Relaxed crystal structures

TmMn6GaSn5 (P-6m2), relaxed in r2SCAN:
{"group": "P-6m2", "cell": {"a": 5.586, "c": 8.932}, "sites": [["Tm", "1a", 0, 0, 0], ["Mn", "6n", 0.4975, 0.5025, 0.2408], ["Ga", "1c", "1/3", "2/3", 0], ["Sn", "1e", "2/3", "1/3", 0], ["Sn", "1d", "1/3", "2/3", 0.5], ["Sn", "1f", "2/3", "1/3", 0.5], ["Sn", "2g", 0, 0, 0.3359]]}

TbMn6GaGe5 (P-6m2), relaxed in r2SCAN:
{"group": "P-6m2", "cell": {"a": 5.293, "c": 8.237}, "sites": [["Tb", "1a", 0, 0, 0], ["Mn", "6n", 0.4991, 0.5009, 0.2531], ["Ga", "1c", "1/3", "2/3", 0], ["Ge", "1e", "2/3", "1/3", 0], ["Ge", "1d", "1/3", "2/3", 0.5], ["Ge", "1f", "2/3", "1/3", 0.5], ["Ge", "2g", 0, 0, 0.3465]]}

LaMn6GaSn5 (R3m), relaxed in r2SCAN:
{"group": "R3m", "cell": {"a": 5.575, "c": 29.725}, "sites": [["La", "3a", 0, 0, 0], ["Mn", "9b", 0.4993, 0.5007, 0.1131], ["Mn", "9b", 0.5013, 0.4987, 0.8563], ["Ga", "3a", 0, 0, 0.1179], ["Sn", "3a", 0, 0, 0.86], ["Sn", "3a", 0, 0, 0.3708], ["Sn", "3a", 0, 0, 0.2674], ["Sn", "3a", 0, 0, 0.7039], ["Sn", "3a", 0, 0, 0.6027]]}

TmMn6GaGe5 (I-4m2), relaxed in r2SCAN:
{"group": "I-4m2", "cell": {"a": 3.871, "c": 27.742}, "sites": [["Tm", "2a", 0, 0, 0], ["Mn", "4f", 0, 0.5, 0.1014], ["Mn", "4f", 0, 0.5, 0.8986], ["Mn", "4e", 0, 0, 0.3203], ["Ga", "2c", 0, 0.5, 0.25], ["Ge", "2d", 0, 0.5, 0.75], ["Ge", "4e", 0, 0, 0.4555], ["Ge", "4e", 0, 0, 0.1594]]}

TmMn6GaGe5 (Cm), relaxed in r2SCAN:
{"group": "Cm", "cell": {"a": 9.698, "b": 9.154, "c": 5.36, "beta": 122.45}, "sites": [["Tm", "2a", 0, 0, 0], ["Mn", "2a", 0.2547, 0, 0.7468], ["Mn", "2a", 0.7361, 0, 0.2251], ["Mn", "4b", 0.2385, 0.2534, 0.4845], ["Mn", "4b", 0.2485, 0.2544, 0.9957], ["Ga", "2a", 0.3518, 0, 0.3458], ["Ge", "2a", 0.6547, 0, 0.6289], ["Ge", "4b", 0.489, 0.1703, 0.9722], ["Ge", "4b", 0.4972, 0.3477, 0.5007]]}

ScMn6GaSn5 (P6mm), relaxed in r2SCAN:
{"group": "P6mm", "cell": {"a": 5.542, "c": 9.122}, "sites": [["Sc", "1a", 0, 0, 0], ["Mn", "3c", 0.5, 0, 0.2404], ["Mn", "3c", 0.5, 0, 0.7466], ["Ga", "1a", 0, 0, 0.313], ["Sn", "1a", 0, 0, 0.6611], ["Sn", "2b", "1/3", "2/3", 0.4925], ["Sn", "2b", "1/3", "2/3", -0.0072]]}

ScMn6GaPb5 (Pmm2), relaxed in r2SCAN:
{"group": "Pmm2", "cell": {"a": 3.395, "b": 4.228, "c": 19.927}, "sites": [["Sc", "1a", 0, 0, 0], ["Mn", "1a", 0, 0, 0.2406], ["Mn", "1b", 0, 0.5, 0.1412], ["Mn", "1b", 0, 0.5, 0.3408], ["Mn", "1c", 0.5, 0, 0.1317], ["Mn", "1c", 0.5, 0, 0.3473], ["Mn", "1d", 0.5, 0.5, 0.2408], ["Ga", "1d", 0.5, 0.5, 0.0456], ["Pb", "1a", 0, 0, 0.5722], ["Pb", "1a", 0, 0, 0.7884], ["Pb", "1d", 0.5, 0.5, 0.4635], ["Pb", "1d", 0.5, 0.5, 0.6821], ["Pb", "1d", 0.5, 0.5, 0.9014]]}

NdMn6GaGe5 (Amm2), relaxed in r2SCAN:
{"group": "Amm2", "cell": {"a": 8.234, "b": 5.434, "c": 9.396}, "sites": [["Nd", "2a", 0, 0, 0], ["Mn", "4c", 0.258, 0, 0.4985], ["Mn", "8f", 0.2479, 0.2489, 0.2505], ["Ga", "2b", 0.5, 0, 0.6763], ["Ge", "2a", 0, 0, 0.3352], ["Ge", "2a", 0, 0, 0.6618], ["Ge", "2b", 0.5, 0, 0.3231], ["Ge", "4c", 0.3503, 0, 0.0048]]}

NdMn6GaSn5 (P-6m2), relaxed in r2SCAN:
{"group": "P-6m2", "cell": {"a": 5.701, "c": 8.982}, "sites": [["Nd", "1a", 0, 0, 0], ["Mn", "6n", 0.4974, 0.5026, 0.2544], ["Sn", "1c", "1/3", "2/3", 0], ["Sn", "1e", "2/3", "1/3", 0], ["Ga", "1d", "1/3", "2/3", 0.5], ["Sn", "1f", "2/3", "1/3", 0.5], ["Sn", "2g", 0, 0, 0.3427]]}
